Relaxed surfaces of AgVO3 (Fmmm)

Miller indices refer to the conventional cell with roughly a = 5.8 Å, b = 6.6 Å, c = 16.1 Å. A slab's termination, or an adsorbate's site, needn't be the most stable one. Unless it was free, the lattice is the bulk crystal's, which may come from another functional.

A (010) slab (6 Ag, 18 O and 6 V atoms), relaxed in r2SCAN with the first 10 atoms held:
30
Lattice="5.8526 0 0 -2.9263 7.9723 0 0 0 24.5916" pbc="T T F"
Ag 2.926 0 10.735
O 2.926 2.041 10.935
O 0 5.932 10.935
V 2.926 2.997 12.296
O -1.463 3.986 12.296
O 1.463 3.986 12.296
V 0 4.975 12.296
O 2.926 2.041 13.656
O 0 5.932 13.656
Ag 2.926 0 13.857
Ag 0 0 7.238
O 0 2.039 7.358
O 2.926 5.934 7.358
V 0 2.994 8.715
O -1.463 3.986 8.696
O 1.463 3.986 8.696
V 2.926 4.978 8.715
O 0 2.047 10.083
O 2.926 5.925 10.083
Ag 0 0 10.29
Ag 0 0 14.301
O 0 2.047 14.509
O 2.926 5.925 14.509
V 0 2.994 15.877
O -1.463 3.986 15.895
O 1.463 3.986 15.895
V 2.926 4.978 15.877
O 0 2.039 17.233
O 2.926 5.934 17.233
Ag 0 0 17.354
